Relaxed structures from a DFT study of CH2CHCHCH adsorbed on N/Ti-terminated TiN(100)

They can include metastable forms and reference structures, such as a clean host or a free molecule. Learned potentials proposed many of the starting structures, and made any amorphous part.

A slab (C4H5N48Ti48), relaxed in rev-vdW-DF2 with the first 48 atoms held:
105
Lattice="10.7848 0 0 -4.148 9.9552 0 0 0 25" pbc="T T F"
N 0.01 0 6
Ti 2.084 0.415 6
N 4.158 0.83 6
Ti 6.232 1.244 6
N 8.306 1.659 6
Ti -0.405 2.074 6
N 1.669 2.489 6
Ti 3.743 2.904 6
N 5.817 3.318 6
Ti 7.891 3.733 6
N -0.82 4.148 6
Ti 1.254 4.563 6
N 3.328 4.978 6
Ti 5.402 5.392 6
N 7.476 5.807 6
Ti -1.234 6.222 6
N 0.84 6.637 6
Ti 2.914 7.052 6
N 4.988 7.466 6
Ti 7.062 7.881 6
N -1.649 8.296 6
Ti 0.425 8.711 6
N 2.499 9.126 6
Ti 4.573 9.54 6
Ti 0.01 0 8.115
N 2.084 0.415 8.115
Ti 4.158 0.83 8.115
N 6.232 1.244 8.115
Ti 8.306 1.659 8.115
N -0.405 2.074 8.115
Ti 1.669 2.489 8.115
N 3.743 2.904 8.115
Ti 5.817 3.318 8.115
N 7.891 3.733 8.115
Ti -0.82 4.148 8.115
N 1.254 4.563 8.115
Ti 3.328 4.978 8.115
N 5.402 5.392 8.115
Ti 7.476 5.807 8.115
N -1.234 6.222 8.115
Ti 0.84 6.637 8.115
N 2.914 7.052 8.115
Ti 4.988 7.466 8.115
N 7.062 7.881 8.115
Ti -1.649 8.296 8.115
N 0.425 8.711 8.115
Ti 2.499 9.126 8.115
N 4.573 9.54 8.115
N 0.01 0 10.248
Ti 2.053 0.404 10.226
N 4.154 0.828 10.243
Ti 6.242 1.244 10.221
N 8.31 1.654 10.247
Ti -0.402 2.042 10.224
N 1.67 2.489 10.244
Ti 3.75 2.904 10.22
N 5.819 3.32 10.241
Ti 7.89 3.726 10.221
N -0.82 4.144 10.242
Ti 1.254 4.569 10.221
N 3.329 4.978 10.243
Ti 5.399 5.406 10.233
N 7.474 5.813 10.244
Ti -1.237 6.231 10.22
N 0.841 6.639 10.242
Ti 2.925 7.053 10.231
Ti 7.042 7.91 10.237
N -1.655 8.297 10.248
Ti 0.42 8.708 10.218
N 2.505 9.126 10.245
Ti 4.607 9.533 10.233
N 4.988 7.465 10.253
Ti 4.16 0.831 12.232
Ti 8.317 1.651 12.246
Ti 1.668 2.49 12.235
Ti 5.823 3.313 12.234
Ti -0.821 4.154 12.23
Ti 3.33 4.974 12.234
Ti 7.475 5.803 12.23
Ti 0.837 6.637 12.235
Ti -1.649 8.298 12.243
Ti 2.489 9.126 12.232
N -0.4 2.098 12.346
Ti 4.978 7.484 12.325
N 4.555 9.541 12.332
N 2.095 0.421 12.382
N 6.233 1.241 12.386
N 3.744 2.902 12.384
N 7.895 3.733 12.384
N 1.254 4.563 12.385
N 5.406 5.374 12.367
N -1.236 6.223 12.385
N 2.905 7.048 12.384
N 7.073 7.876 12.363
N 0.424 8.712 12.384
Ti -4.129 9.949 12.456
C 10.491 0.221 14.599
H 4.685 6.224 14.899
H 6.359 7.049 14.907
C 5.272 7.143 14.907
H 0.154 1.127 15.047
C 4.695 8.348 15.154
H 3.607 8.363 15.321
C 5.419 9.594 15.399
H 9.269 0.112 16.352

A slab (C4H5N48Ti48), relaxed in rev-vdW-DF2 with the first 48 atoms held:
105
Lattice="10.7848 0 0 -4.148 9.9552 0 0 0 25" pbc="T T F"
N 0.01 0 6
Ti 2.084 0.415 6
N 4.158 0.83 6
Ti 6.232 1.244 6
N 8.306 1.659 6
Ti -0.405 2.074 6
N 1.669 2.489 6
Ti 3.743 2.904 6
N 5.817 3.318 6
Ti 7.891 3.733 6
N -0.82 4.148 6
Ti 1.254 4.563 6
N 3.328 4.978 6
Ti 5.402 5.392 6
N 7.476 5.807 6
Ti -1.234 6.222 6
N 0.84 6.637 6
Ti 2.914 7.052 6
N 4.988 7.466 6
Ti 7.062 7.881 6
N -1.649 8.296 6
Ti 0.425 8.711 6
N 2.499 9.126 6
Ti 4.573 9.54 6
Ti 0.01 0 8.115
N 2.084 0.415 8.115
Ti 4.158 0.83 8.115
N 6.232 1.244 8.115
Ti 8.306 1.659 8.115
N -0.405 2.074 8.115
Ti 1.669 2.489 8.115
N 3.743 2.904 8.115
Ti 5.817 3.318 8.115
N 7.891 3.733 8.115
Ti -0.82 4.148 8.115
N 1.254 4.563 8.115
Ti 3.328 4.978 8.115
N 5.402 5.392 8.115
Ti 7.476 5.807 8.115
N -1.234 6.222 8.115
Ti 0.84 6.637 8.115
N 2.914 7.052 8.115
Ti 4.988 7.466 8.115
N 7.062 7.881 8.115
Ti -1.649 8.296 8.115
N 0.425 8.711 8.115
Ti 2.499 9.126 8.115
N 4.573 9.54 8.115
N 0.009 0.006 10.243
Ti 2.087 0.432 10.226
N 4.156 0.83 10.242
Ti 6.225 1.238 10.223
N 8.307 1.66 10.249
Ti -0.401 2.112 10.23
N 1.667 2.491 10.241
Ti 3.73 2.895 10.224
N 5.822 3.32 10.245
Ti 7.926 3.746 10.226
N -0.82 4.148 10.248
Ti 1.221 4.544 10.228
N 3.324 4.976 10.245
Ti 5.412 5.399 10.22
N 7.48 5.805 10.244
Ti -1.233 6.184 10.227
N 0.839 6.635 10.249
Ti 2.917 7.057 10.224
N 4.988 7.466 10.241
Ti 7.059 7.871 10.222
N -1.649 8.292 10.245
Ti 0.427 8.718 10.224
N 2.498 9.125 10.244
Ti 4.569 9.534 10.224
Ti 4.156 0.832 12.238
Ti 8.303 1.659 12.243
Ti 5.813 3.318 12.232
Ti 3.333 4.979 12.233
Ti 7.478 5.808 12.24
Ti 0.837 6.628 12.244
Ti 4.988 7.465 12.237
Ti -1.649 8.3 12.232
Ti 2.497 9.124 12.24
Ti -4.139 9.949 12.229
Ti 1.674 2.5 12.263
N 1.273 4.568 12.341
N 2.082 0.411 12.384
N 6.232 1.245 12.386
N -0.412 2.061 12.357
N 3.749 2.907 12.375
N 7.88 3.731 12.375
N 5.402 5.391 12.383
N -1.24 6.238 12.359
N 2.912 7.049 12.387
N 7.062 7.882 12.384
N 0.422 8.709 12.386
N 4.573 9.54 12.386
Ti -0.823 4.138 12.474
H 0.934 2.138 14.367
C -0.686 4.323 14.63
H -1.345 5.093 15.069
C 1.199 2.795 15.213
C 0.226 3.834 15.51
H 2.951 1.665 15.65
C 2.294 2.488 15.934
H 0.282 4.222 16.541
H 2.56 3.051 16.831

A slab (C4H5N48Ti48), relaxed in rev-vdW-DF2 with the first 48 atoms held:
105
Lattice="10.7848 0 0 -4.148 9.9552 0 0 0 25" pbc="T T F"
N 0.01 0 6
Ti 2.084 0.415 6
N 4.158 0.83 6
Ti 6.232 1.244 6
N 8.306 1.659 6
Ti -0.405 2.074 6
N 1.669 2.489 6
Ti 3.743 2.904 6
N 5.817 3.318 6
Ti 7.891 3.733 6
N -0.82 4.148 6
Ti 1.254 4.563 6
N 3.328 4.978 6
Ti 5.402 5.392 6
N 7.476 5.807 6
Ti -1.234 6.222 6
N 0.84 6.637 6
Ti 2.914 7.052 6
N 4.988 7.466 6
Ti 7.062 7.881 6
N -1.649 8.296 6
Ti 0.425 8.711 6
N 2.499 9.126 6
Ti 4.573 9.54 6
Ti 0.01 0 8.115
N 2.084 0.415 8.115
Ti 4.158 0.83 8.115
N 6.232 1.244 8.115
Ti 8.306 1.659 8.115
N -0.405 2.074 8.115
Ti 1.669 2.489 8.115
N 3.743 2.904 8.115
Ti 5.817 3.318 8.115
N 7.891 3.733 8.115
Ti -0.82 4.148 8.115
N 1.254 4.563 8.115
Ti 3.328 4.978 8.115
N 5.402 5.392 8.115
Ti 7.476 5.807 8.115
N -1.234 6.222 8.115
Ti 0.84 6.637 8.115
N 2.914 7.052 8.115
Ti 4.988 7.466 8.115
N 7.062 7.881 8.115
Ti -1.649 8.296 8.115
N 0.425 8.711 8.115
Ti 2.499 9.126 8.115
N 4.573 9.54 8.115
N 0.008 -0.001 10.24
Ti 2.096 0.45 10.23
Ti 6.204 1.254 10.244
N 8.305 1.661 10.25
Ti -0.376 2.083 10.228
Ti 3.734 2.89 10.216
N 5.818 3.319 10.246
Ti 7.888 3.731 10.233
N -0.815 4.141 10.248
Ti 1.259 4.529 10.227
N 3.329 4.981 10.239
Ti 5.412 5.379 10.229
N 7.478 5.804 10.243
Ti -1.232 6.204 10.218
N 0.84 6.636 10.243
Ti 2.912 7.065 10.217
N 4.985 7.465 10.242
Ti 7.055 7.874 10.218
N -1.65 8.296 10.243
Ti 0.423 8.735 10.232
N 2.49 9.135 10.248
Ti 4.558 9.541 10.221
N 4.156 0.834 10.259
N 1.672 2.488 10.263
Ti 8.302 1.659 12.238
N 3.749 2.945 12.238
Ti -0.806 4.137 12.246
Ti 3.327 4.993 12.224
Ti 7.478 5.803 12.236
Ti 0.839 6.638 12.232
Ti 4.983 7.47 12.234
Ti -1.652 8.282 12.228
Ti 2.483 9.131 12.243
Ti -4.144 9.954 12.228
N 2.048 0.359 12.294
Ti 4.124 0.859 12.34
Ti 5.816 3.312 12.327
N 6.231 1.241 12.38
N -0.403 2.064 12.394
N 7.912 3.736 12.371
N 1.265 4.566 12.398
N 5.403 5.404 12.383
N -1.231 6.217 12.383
N 2.908 7.058 12.384
N 7.057 7.876 12.384
N 0.411 8.709 12.397
N 4.566 9.541 12.385
Ti 1.719 2.48 12.452
C 2.613 1.736 14.372
H 2.12 0.823 14.746
H 4.14 4.015 14.666
C 4.705 3.079 14.774
C 3.895 1.869 14.873
C 6.058 3.179 14.922
H 6.543 4.15 15.023
H 6.667 2.294 15.121
H 4.325 1.091 15.525

A slab (C4H5N48Ti48), relaxed in rev-vdW-DF2 with the first 48 atoms held:
105
Lattice="10.7848 0 0 -4.148 9.9552 0 0 0 25" pbc="T T F"
N 0.01 0 6
Ti 2.084 0.415 6
N 4.158 0.83 6
Ti 6.232 1.244 6
N 8.306 1.659 6
Ti -0.405 2.074 6
N 1.669 2.489 6
Ti 3.743 2.904 6
N 5.817 3.318 6
Ti 7.891 3.733 6
N -0.82 4.148 6
Ti 1.254 4.563 6
N 3.328 4.978 6
Ti 5.402 5.392 6
N 7.476 5.807 6
Ti -1.234 6.222 6
N 0.84 6.637 6
Ti 2.914 7.052 6
N 4.988 7.466 6
Ti 7.062 7.881 6
N -1.649 8.296 6
Ti 0.425 8.711 6
N 2.499 9.126 6
Ti 4.573 9.54 6
Ti 0.01 0 8.115
N 2.084 0.415 8.115
Ti 4.158 0.83 8.115
N 6.232 1.244 8.115
Ti 8.306 1.659 8.115
N -0.405 2.074 8.115
Ti 1.669 2.489 8.115
N 3.743 2.904 8.115
Ti 5.817 3.318 8.115
N 7.891 3.733 8.115
Ti -0.82 4.148 8.115
N 1.254 4.563 8.115
Ti 3.328 4.978 8.115
N 5.402 5.392 8.115
Ti 7.476 5.807 8.115
N -1.234 6.222 8.115
Ti 0.84 6.637 8.115
N 2.914 7.052 8.115
Ti 4.988 7.466 8.115
N 7.062 7.881 8.115
Ti -1.649 8.296 8.115
N 0.425 8.711 8.115
Ti 2.499 9.126 8.115
N 4.573 9.54 8.115
N 0.009 0.005 10.245
Ti 2.085 0.425 10.223
N 4.157 0.831 10.242
Ti 6.233 1.242 10.228
N 8.306 1.659 10.243
Ti -0.413 2.108 10.228
N 1.664 2.491 10.247
Ti 3.735 2.898 10.222
N 5.823 3.32 10.243
Ti 7.927 3.738 10.23
N -0.82 4.148 10.248
Ti 1.22 4.551 10.227
N 3.323 4.976 10.244
Ti 5.412 5.397 10.22
N 7.48 5.804 10.248
Ti -1.232 6.187 10.226
N 0.839 6.637 10.246
Ti 2.919 7.056 10.223
N 4.989 7.467 10.241
Ti 7.06 7.872 10.22
N -1.649 8.291 10.244
Ti 0.425 8.718 10.223
N 2.499 9.126 10.244
Ti 4.57 9.54 10.225
Ti 4.154 0.833 12.239
Ti 1.66 2.492 12.246
Ti 5.811 3.317 12.23
Ti 3.333 4.979 12.231
Ti 7.477 5.809 12.245
Ti 0.84 6.636 12.238
Ti 4.989 7.466 12.237
Ti -1.649 8.3 12.233
Ti 2.498 9.127 12.238
Ti -4.138 9.949 12.234
Ti 8.318 1.653 12.261
N -0.403 2.055 12.341
N 2.082 0.415 12.385
N 6.229 1.245 12.386
N 3.742 2.907 12.383
N 7.879 3.737 12.357
N 1.269 4.572 12.359
N 5.402 5.391 12.384
N -1.234 6.234 12.376
N 2.913 7.051 12.386
N 7.063 7.882 12.384
N 0.424 8.711 12.386
N 4.574 9.536 12.376
Ti -0.83 4.152 12.474
H 7.955 2.391 14.367
C -0.646 4.014 14.631
H 0.123 4.674 15.072
C 8.617 2.124 15.21
C -1.133 3.099 15.509
H 7.498 0.362 15.639
C 8.319 1.022 15.923
H -0.744 3.041 16.539
H 8.889 0.753 16.816

A slab (C4H5N48Ti48), relaxed in rev-vdW-DF2 with the first 48 atoms held:
105
Lattice="10.7848 0 0 -4.148 9.9552 0 0 0 25" pbc="T T F"
N 0.01 0 6
Ti 2.084 0.415 6
N 4.158 0.83 6
Ti 6.232 1.244 6
N 8.306 1.659 6
Ti -0.405 2.074 6
N 1.669 2.489 6
Ti 3.743 2.904 6
N 5.817 3.318 6
Ti 7.891 3.733 6
N -0.82 4.148 6
Ti 1.254 4.563 6
N 3.328 4.978 6
Ti 5.402 5.392 6
N 7.476 5.807 6
Ti -1.234 6.222 6
N 0.84 6.637 6
Ti 2.914 7.052 6
N 4.988 7.466 6
Ti 7.062 7.881 6
N -1.649 8.296 6
Ti 0.425 8.711 6
N 2.499 9.126 6
Ti 4.573 9.54 6
Ti 0.01 0 8.115
N 2.084 0.415 8.115
Ti 4.158 0.83 8.115
N 6.232 1.244 8.115
Ti 8.306 1.659 8.115
N -0.405 2.074 8.115
Ti 1.669 2.489 8.115
N 3.743 2.904 8.115
Ti 5.817 3.318 8.115
N 7.891 3.733 8.115
Ti -0.82 4.148 8.115
N 1.254 4.563 8.115
Ti 3.328 4.978 8.115
N 5.402 5.392 8.115
Ti 7.476 5.807 8.115
N -1.234 6.222 8.115
Ti 0.84 6.637 8.115
N 2.914 7.052 8.115
Ti 4.988 7.466 8.115
N 7.062 7.881 8.115
Ti -1.649 8.296 8.115
N 0.425 8.711 8.115
Ti 2.499 9.126 8.115
N 4.573 9.54 8.115
Ti 2.071 0.412 10.224
N 4.159 0.828 10.237
Ti 6.234 1.237 10.206
N 8.305 1.66 10.237
Ti -0.405 2.082 10.199
N 1.669 2.492 10.237
Ti 3.742 2.898 10.207
N 5.816 3.318 10.236
Ti 7.89 3.759 10.224
N -0.822 4.152 10.238
Ti 1.246 4.56 10.21
N 3.329 4.976 10.238
Ti 5.425 5.422 10.233
Ti -1.268 6.219 10.236
N 0.84 6.635 10.238
Ti 2.934 7.058 10.22
N -1.65 8.295 10.242
Ti 0.424 8.709 10.221
N 2.504 9.125 10.239
Ti 4.593 9.517 10.229
N 0.008 -0.001 10.253
N 7.473 5.818 10.264
N 4.995 7.469 10.259
Ti 7.051 7.884 10.261
Ti 4.166 0.843 12.227
Ti 8.288 1.673 12.223
Ti 1.681 2.5 12.229
Ti 5.802 3.302 12.226
Ti -0.801 4.149 12.232
Ti 3.321 4.955 12.224
Ti 0.862 6.626 12.226
Ti -1.554 8.304 12.232
Ti 2.487 9.139 12.231
Ti -0.015 0.093 12.314
N 5.38 5.363 12.339
Ti 4.89 7.42 12.336
N 2.101 0.427 12.36
N 6.232 1.242 12.378
N -0.404 2.086 12.386
N 3.741 2.9 12.381
N 7.894 3.707 12.384
N 1.254 4.561 12.38
Ti 7.482 5.683 12.368
N -1.221 6.222 12.374
N 2.906 7.043 12.405
N 7.111 7.899 12.419
N 0.439 8.715 12.396
N 4.558 9.552 12.35
C 6.912 8.509 13.761
H -2.903 8.583 14.329
C 5.826 7.793 14.493
C 7.309 5.808 14.739
H -2.552 6.397 14.687
H 4.996 8.351 14.939
C 6.105 6.501 14.956
H 7.427 4.828 15.207
H 5.29 5.966 15.463
